Relaxed structures from a DFT study of a Si dangling bond (backed by two Si and one O) near the interface of HfO2/SiO2 on Si(001)

They can include metastable forms and reference structures, such as a clean host or a free molecule. Learned potentials proposed many of the starting structures, and made any amorphous part.

A reaction's end (FH4Hf33O130Si122, net moment 1 μB), relaxed in HSE06:
290
Lattice="10.8885 0 0 0 10.8885 0 1.0762 -0.3654 37.9438" pbc="T T T"
O 2.869 2.715 0.166
O 8.335 8.104 0.219
Si 4.045 3.84 0.29
Si 9.476 9.258 0.262
Si 1.608 1.719 0.426
Si 2.021 7.05 0.371
Si 4.121 9.386 0.43
Si 7.213 6.967 0.5
Si 7.521 1.79 0.578
Si 9.19 3.566 0.624
Si 0.259 8.143 1.543
Si 2.843 0.047 1.626
Si 8.5 0.01 1.714
Si 5.687 2.775 1.661
Si 3.042 5.457 1.713
Si 5.649 8.19 1.75
Si 8.32 5.38 1.802
Si 0.117 2.755 1.859
Si 4.288 1.373 2.982
Si 9.802 6.789 2.995
Si 1.544 9.524 3.002
Si 7.053 9.567 3.049
Si 1.578 4.154 3.068
Si 4.358 6.794 3.127
Si 9.799 1.284 3.194
Si 6.941 4.098 3.162
Si 5.649 0.022 4.383
Si 2.946 2.737 4.375
Si 8.367 2.699 4.436
Si 0.232 5.485 4.436
Si 2.93 8.182 4.383
Si 8.424 8.161 4.367
Si 5.661 5.462 4.536
Si 0.274 10.83 4.495
Si 1.626 1.369 5.784
Si 7 1.358 5.78
Si 4.269 4.076 5.802
Si 9.752 4.085 5.768
Si 1.586 6.84 5.778
Si 7.078 6.832 5.801
Si 4.305 9.537 5.758
Si 9.753 9.491 5.796
Si 8.382 -0.007 7.111
Si 0.234 2.725 7.126
Si 5.658 2.727 7.135
Si 2.927 5.468 7.131
Si 5.683 8.188 7.131
Si 2.973 0.015 7.152
Si 8.414 5.444 7.156
Si 0.227 8.154 7.16
Si 4.336 1.376 8.518
Si 9.739 1.357 8.47
Si 1.58 4.111 8.488
Si 7.023 4.078 8.493
Si 4.315 6.806 8.482
Si 9.768 6.799 8.531
Si 1.592 9.529 8.491
Si 7.049 9.542 8.501
Si 11.079 -0.022 9.823
Si 8.377 2.707 9.847
Si 2.973 2.78 9.829
Si 5.668 5.443 9.85
Si 2.975 8.181 9.844
Si 5.717 0.025 9.863
Si 11.121 5.439 9.885
Si 8.392 8.169 9.868
Si 1.582 1.379 11.072
Si 9.711 4.08 11.2
Si 1.611 6.825 11.208
Si 7.013 6.808 11.21
Si 4.375 9.535 11.189
Si 7.056 1.358 11.278
Si 4.335 4.103 11.259
Si 9.732 9.528 11.255
Si 2.986 0.081 12.396
Si 11.092 2.658 12.444
Si 5.7 2.731 12.637
Si 2.996 5.527 12.591
Si 8.361 5.455 12.571
Si 5.714 8.186 12.61
Si 11.138 8.173 12.573
Si 8.36 -0.049 12.68
Si 1.565 4.067 13.712
Si 1.695 9.601 13.753
Si 4.312 1.309 13.908
Si 9.816 1.301 13.921
Si 9.757 6.818 13.921
Si 7.026 4.117 14.019
Si 4.301 6.921 14.024
Si 7.035 9.475 14.139
Si 2.672 2.535 15.036
Si 10.936 5.175 15.064
Si 0.609 0.195 15.175
Si 8.726 2.932 15.159
Si 3.331 8.766 15.193
Si 5.131 10.4 15.214
Si 5.887 5.779 15.309
Si 8.278 7.849 15.451
O 1.598 1.426 15.559
O 9.835 4.063 15.608
O 7.103 6.767 15.772
O 3.092 3.324 16.39
O 8.209 2.164 16.505
H 5.401 -0.062 16.617
O 11.336 10.327 16.634
O 5.114 5.442 16.703
O 2.561 8.637 16.677
O 8.99 8.125 16.916
Si 1.388 9.363 17.538
O 6.503 3.581 17.791
Si 2.617 3.376 17.931
O 10.162 5.966 17.924
Si 7.888 2.764 17.974
O 1.105 3.989 18.071
Si 5.332 4.652 18.086
Si 9.859 7.541 18.168
O 11.291 8.305 18.242
O 9.243 3.556 18.423
O 2.684 1.879 18.529
O 3.858 4.185 18.61
Si 10.54 4.539 18.617
O 2.207 10.179 18.737
O 7.486 1.616 19.001
H 3.533 9.37 19.203
O 5.96 5.548 19.272
F 4.339 8.856 19.406
Si 2.141 0.758 19.534
O 9.067 7.757 19.586
O 0.607 1.167 19.848
O 6.697 10.168 19.944
O 10.697 4.775 20.192
Si 7.558 0.612 20.252
O 9.149 0.299 20.414
Si 6.333 5.192 20.808
O 2.999 0.605 20.872
Si 10.422 1.039 21.033
O 7.781 4.561 21.111
Hf 5.868 8.839 21.137
Si 9.139 8.008 21.194
O 5.227 4.157 21.419
O 6.26 6.666 21.492
O 7.103 1.256 21.649
O 3.215 5.776 21.686
O 10.272 8.974 21.659
O 10.069 2.438 21.849
Hf 9.69 4.491 21.812
O 7.739 8.545 21.911
O 9.268 6.596 22.04
O 1.532 7.734 22.139
O 4.137 8.242 22.054
O 2.806 3.16 22.172
Si 3.848 4.374 22.198
O 11.065 0.302 22.322
Si 2.971 7.185 22.423
O 5.399 10.27 22.52
Hf 3.116 1.046 22.821
O 11.25 4.831 23.14
Hf 0.661 9.252 23.136
Hf 7.512 6.653 23.282
O 2.554 9.98 23.29
Hf 6.555 0.854 23.504
O 4.873 1.954 23.563
O 1.562 1.843 23.744
O 6.441 5.017 23.824
Hf 10.417 1.564 23.937
O 3.815 4.596 23.854
O 8.826 4.874 23.916
O 8.394 2.006 23.989
O 3.284 7.177 24.087
O 5.849 7.589 24.103
Hf 4.444 9.173 24.083
Hf 1.809 3.853 24.187
Hf 10.377 6.049 24.718
O 11.421 7.84 24.658
O 10.604 10.632 24.722
O 8.672 7.44 24.758
O 6.194 10.159 24.862
O 3.681 0.37 25.045
Hf 7.482 3.62 25.007
Hf 5.013 5.91 25.01
O 10.97 3.079 25.259
O 6.555 1.681 25.509
O 1.326 5.495 25.463
Hf 4.515 2.203 25.705
O 2.689 3.024 25.898
O 5.566 4.011 25.935
Hf 2.125 7.324 26.007
O 3.673 8.792 25.993
O 6.668 6.265 26.35
O 3.719 6.029 26.521
O 8.581 9.772 26.504
O 9.735 6.003 26.593
Hf 6.798 -0.235 26.731
O 1.43 0.781 26.846
Hf 8.265 7.583 26.766
Hf 10.499 10.436 26.781
O 7.959 3.754 26.909
O 1.251 9.129 26.863
Hf 2.995 10.478 26.887
O 9.907 1.462 27.044
Hf 0.914 2.719 27.16
O 4.671 0.897 27.333
O 6.474 8.837 27.553
Hf 6.489 4.918 27.91
O 9.95 7.936 28.005
O 1.917 6.911 28.072
O 7.235 1.14 28.169
O 10.359 3.921 28.198
O 2.214 3.796 28.326
Hf 8.847 2.501 28.375
O 4.886 3.679 28.476
Hf 3.353 5.479 28.5
O 8.001 6.177 28.557
Hf 9.931 5.868 28.737
O 5.194 6.404 28.854
O 2.753 9.724 28.854
O 10.596 10.333 28.863
Hf 11.696 8.518 28.965
Hf 5.574 1.874 29.204
O 0.904 1.873 29.359
O 7.277 3.463 29.413
Hf 5.749 8.346 29.387
O 5.377 10.495 29.652
O 3.706 1.51 29.897
O 11.035 6.948 30.106
Hf 2.338 2.977 30.205
O 9.246 1.867 30.263
O 2.873 5.11 30.384
O 7.359 8.236 30.375
Hf 3.573 10.368 30.514
Hf 10.872 0.49 30.576
O 9.528 4.639 30.769
O 4.393 8.49 30.891
O 0.901 9.363 30.872
O 5.842 2.484 31.248
Hf 7.913 3.24 31.399
O 1.926 0.851 31.608
O 1.054 3.685 31.674
Si 7.704 8.417 31.94
Si 10.574 4.493 31.979
O 3.505 3.392 32.063
O 7.063 4.918 32.099
Hf 11.152 7.866 32.131
O 9.164 7.855 32.191
O 9.871 0.095 32.276
O 2.392 7.214 32.259
O 7.457 9.957 32.336
Si 4.818 2.593 32.516
Hf 2.508 5.188 32.463
O 7.816 1.712 32.642
O 11.235 5.816 32.612
O 3.194 9.841 32.697
O 6.504 7.591 32.757
Si 8.408 0.251 32.933
O 4.232 1.12 32.888
Si 2.725 0.474 32.995
O 4.729 5.958 32.956
Hf 4.05 7.959 32.955
O 9.781 3.592 33.102
Si 6.376 5.944 33.103
O 5.422 3.297 33.856
O 11.179 8.704 33.931
O 1.913 0.78 34.32
O 2.436 5.216 34.425
O 7.187 5.847 34.517
O 8.27 0.071 34.557
Si 9.99 3.436 34.757
O 3.416 7.632 34.816
O 11.512 2.878 35.111
O 8.8 2.503 35.28
O 9.627 4.904 35.313
O 9.261 7.455 35.259
O 3.486 2.517 35.351
Si 5.11 2.778 35.384
Si 2.449 6.468 35.441
Si 10.754 8.133 35.367
O 6.206 1.563 35.528
Si 1.956 1.941 35.461
Si 8.481 6.057 35.487
Si 7.818 1.24 35.572
O 11.832 6.99 35.74
O 5.437 3.78 36.63
O 10.802 9.212 36.611
O 1.876 1.245 36.922
O 2.881 5.907 36.906
O 7.859 6.001 36.986
O 8.154 0.786 37.076
H 10.746 3.622 37.237
H 5.846 9.595 37.166
O 4.113 7.891 37.902

A reaction's end (FH4Hf33O130Si122, net moment 1 μB), relaxed in HSE06:
290
Lattice="10.8885 0 0 0 10.8885 0 1.0762 -0.3654 37.9438" pbc="T T T"
O 2.855 2.717 0.157
O 8.317 8.107 0.212
Si 4.032 3.841 0.286
Si 9.462 9.258 0.261
Si 1.595 1.72 0.419
Si 2.004 7.046 0.368
Si 4.101 9.384 0.419
Si 7.199 6.967 0.494
Si 7.507 1.79 0.573
Si 9.173 3.565 0.615
Si 0.241 8.139 1.536
Si 2.825 0.045 1.615
Si 8.482 0.009 1.707
Si 5.67 2.772 1.653
Si 3.025 5.455 1.707
Si 5.629 8.188 1.738
Si 0.099 2.753 1.849
Si 8.302 5.378 1.794
Si 4.268 1.371 2.971
Si 9.782 6.787 2.985
Si 1.524 9.523 2.991
Si 7.031 9.566 3.036
Si 1.558 4.152 3.056
Si 4.338 6.793 3.117
Si 9.78 1.284 3.184
Si 6.921 4.097 3.151
Si 5.626 0.019 4.369
Si 2.923 2.733 4.361
Si 8.344 2.697 4.423
Si 0.21 5.482 4.422
Si 2.907 8.18 4.37
Si 8.4 8.158 4.353
Si 5.638 5.458 4.523
Si 0.251 10.826 4.483
Si 4.28 9.534 5.741
Si 1.601 1.366 5.768
Si 6.975 1.356 5.765
Si 4.244 4.072 5.787
Si 9.73 4.084 5.751
Si 1.56 6.839 5.763
Si 7.052 6.829 5.785
Si 9.726 9.489 5.781
Si 2.945 0.009 7.132
Si 8.353 -0.011 7.095
Si 0.207 2.721 7.107
Si 5.629 2.719 7.12
Si 8.388 5.44 7.135
Si 2.901 5.466 7.111
Si 11.084 8.15 7.144
Si 5.656 8.185 7.113
Si 9.709 1.356 8.45
Si 4.306 1.362 8.501
Si 1.554 4.108 8.462
Si 6.997 4.075 8.467
Si 4.285 6.807 8.461
Si 9.729 6.799 8.514
Si 1.562 9.524 8.47
Si 7.017 9.539 8.485
Si 11.048 -0.027 9.796
Si 8.338 2.698 9.824
Si 2.945 2.772 9.799
Si 5.644 5.444 9.816
Si 2.943 8.179 9.825
Si 5.682 0.008 9.854
Si 11.087 5.433 9.85
Si 8.354 8.171 9.858
Si 1.55 1.373 11.04
Si 4.32 4.095 11.21
Si 9.676 4.077 11.162
Si 1.574 6.816 11.17
Si 6.956 6.814 11.2
Si 4.333 9.522 11.191
Si 9.701 9.534 11.236
Si 7.017 1.348 11.261
Si 2.956 0.094 12.379
Si 11.043 2.638 12.399
Si 2.968 5.502 12.516
Si 8.326 5.463 12.524
Si 11.112 8.175 12.541
Si 5.672 2.735 12.614
Si 5.653 8.17 12.632
Si 8.316 -0.055 12.667
Si 1.54 4.029 13.636
Si 1.66 9.614 13.721
Si 4.271 1.334 13.896
Si 9.769 1.313 13.901
Si 9.7 6.838 13.872
Si 7.02 4.121 13.976
Si 6.988 9.473 14.139
Si 4.086 6.793 14.209
Si 10.912 5.18 14.941
Si 2.611 2.53 15.04
Si 0.547 0.188 15.139
Si 8.723 2.974 15.146
Si 3.292 8.864 15.21
Si 5.113 10.452 15.213
Si 5.876 5.739 15.295
H 3.111 6.216 15.254
Si 8.242 7.851 15.448
O 1.551 1.402 15.558
O 9.854 4.099 15.592
O 7.073 6.759 15.72
F 0.871 5.91 16.082
O 3.022 3.338 16.384
O 8.166 2.233 16.486
O 11.191 10.272 16.547
H 5.402 0.001 16.607
O 5.209 5.342 16.721
O 2.517 8.751 16.677
O 8.913 8.09 16.933
Si 1.278 9.393 17.523
Si 2.577 3.396 17.937
Si 7.88 2.701 18.007
O 6.467 3.483 17.981
O 10.002 5.923 18.027
O 1.062 3.989 18.089
Si 5.331 4.615 18.14
Si 9.794 7.517 18.186
O 11.23 8.258 18.188
O 2.659 1.909 18.544
O 9.234 3.476 18.479
O 3.825 4.209 18.61
Si 10.5 4.507 18.653
O 1.929 10.284 18.704
O 7.538 1.441 18.93
O 5.946 5.558 19.304
Si 2.053 0.789 19.517
O 9.031 7.79 19.623
O 11.443 1.306 19.896
O 6.679 10.068 19.977
O 10.712 4.731 20.227
Si 7.551 0.534 20.251
O 9.138 0.245 20.492
Si 6.38 5.185 20.82
O 2.926 0.622 20.858
Si 10.4 1.043 21.072
O 7.818 4.53 21.106
Si 9.199 8.001 21.224
Hf 5.998 8.797 21.3
O 5.269 4.166 21.451
O 6.372 6.661 21.511
O 7.063 1.222 21.619
O 10.353 8.956 21.641
O 3.248 5.777 21.68
Hf 9.711 4.473 21.838
O 10.035 2.421 21.918
O 4.152 8.243 21.888
O 7.85 8.562 22.044
O 9.311 6.582 22.061
O 2.837 3.171 22.183
Si 3.879 4.385 22.207
O 1.558 7.721 22.161
O 11.076 0.297 22.342
Si 3.017 7.205 22.381
O 5.424 10.264 22.576
Hf 3.123 1.056 22.774
Hf 0.704 9.251 23.142
O 11.276 4.824 23.161
Hf 7.579 6.647 23.33
O 2.603 9.977 23.284
Hf 6.576 0.865 23.514
O 4.882 1.945 23.569
O 1.586 1.839 23.742
O 6.469 5.023 23.834
O 3.838 4.615 23.861
Hf 10.438 1.559 23.961
O 8.404 1.996 24.005
O 8.853 4.882 23.953
O 3.35 7.227 24.053
O 5.881 7.622 24.051
Hf 4.447 9.211 24.129
Hf 1.84 3.849 24.189
Hf 10.425 6.048 24.74
O 11.464 7.843 24.672
O 10.639 10.625 24.739
O 8.729 7.453 24.788
O 6.22 10.174 24.892
Hf 7.497 3.621 25.021
Hf 5.042 5.934 24.998
O 3.711 0.346 25.077
O 10.999 3.082 25.269
O 6.568 1.694 25.523
O 1.374 5.5 25.469
Hf 4.533 2.202 25.706
O 2.711 3.023 25.904
O 5.583 4.022 25.94
Hf 2.159 7.332 26.018
O 3.71 8.79 26.031
O 6.696 6.284 26.337
O 3.755 6.04 26.516
O 8.609 9.778 26.523
O 9.783 6.008 26.614
Hf 6.829 -0.23 26.751
Hf 8.3 7.593 26.787
Hf 10.528 10.439 26.794
O 1.456 0.786 26.863
O 7.983 3.766 26.916
O 1.282 9.134 26.879
Hf 3.021 10.485 26.917
O 9.927 1.467 27.047
Hf 0.936 2.723 27.168
O 4.69 0.918 27.352
O 6.503 8.842 27.564
Hf 6.508 4.931 27.903
O 9.975 7.945 28.025
O 1.945 6.915 28.074
O 7.257 1.152 28.182
O 10.382 3.924 28.209
O 2.237 3.799 28.328
Hf 8.87 2.508 28.384
O 4.905 3.698 28.479
Hf 3.379 5.48 28.499
O 8.023 6.185 28.553
Hf 9.954 5.868 28.751
O 5.217 6.413 28.852
O 2.773 9.729 28.88
O 10.621 10.338 28.873
Hf 0.832 8.521 28.98
Hf 5.591 1.892 29.203
O 0.919 1.879 29.364
O 7.295 3.474 29.414
Hf 5.767 8.351 29.393
O 5.402 10.501 29.655
O 3.726 1.521 29.903
O 11.065 6.945 30.115
Hf 2.353 2.982 30.208
O 9.264 1.878 30.271
O 2.894 5.116 30.382
O 7.376 8.228 30.379
Hf 3.607 10.381 30.529
Hf 10.89 0.494 30.586
O 9.54 4.653 30.767
O 4.416 8.498 30.903
O 0.902 9.367 30.886
O 5.853 2.498 31.248
Hf 7.925 3.247 31.402
O 1.94 0.855 31.608
O 1.064 3.694 31.67
Si 7.715 8.416 31.944
Si 10.584 4.501 31.979
O 3.511 3.395 32.066
O 7.072 4.926 32.094
Hf 11.162 7.87 32.141
O 9.173 7.853 32.197
O 9.88 0.103 32.28
O 2.402 7.221 32.261
O 7.467 9.958 32.329
Si 4.827 2.6 32.515
Hf 2.518 5.195 32.462
O 7.819 1.714 32.638
O 11.244 5.819 32.619
O 3.208 9.846 32.704
O 6.512 7.595 32.761
Si 8.413 0.254 32.931
O 4.244 1.123 32.88
Si 2.736 0.478 32.997
O 4.735 5.961 32.953
Hf 4.059 7.962 32.962
O 9.782 3.596 33.094
Si 6.382 5.947 33.101
O 5.426 3.304 33.856
O 11.183 8.714 33.936
O 1.916 0.783 34.316
O 2.442 5.217 34.422
O 7.189 5.845 34.515
O 8.267 0.072 34.553
Si 9.989 3.437 34.75
O 3.42 7.631 34.82
O 11.511 2.882 35.1
O 3.485 2.521 35.343
O 8.797 2.504 35.27
O 9.628 4.905 35.306
O 9.262 7.456 35.255
Si 5.109 2.783 35.381
Si 2.448 6.467 35.44
Si 10.753 8.135 35.367
O 6.203 1.566 35.521
Si 1.954 1.946 35.455
Si 8.482 6.057 35.484
Si 7.814 1.242 35.565
O 11.832 6.992 35.734
O 5.431 3.783 36.628
O 10.796 9.213 36.612
O 1.867 1.248 36.914
O 2.871 5.898 36.904
O 7.854 5.998 36.979
O 8.147 0.787 37.068
H 10.727 3.619 37.227
H 5.825 9.591 37.154
O 4.091 7.89 37.895
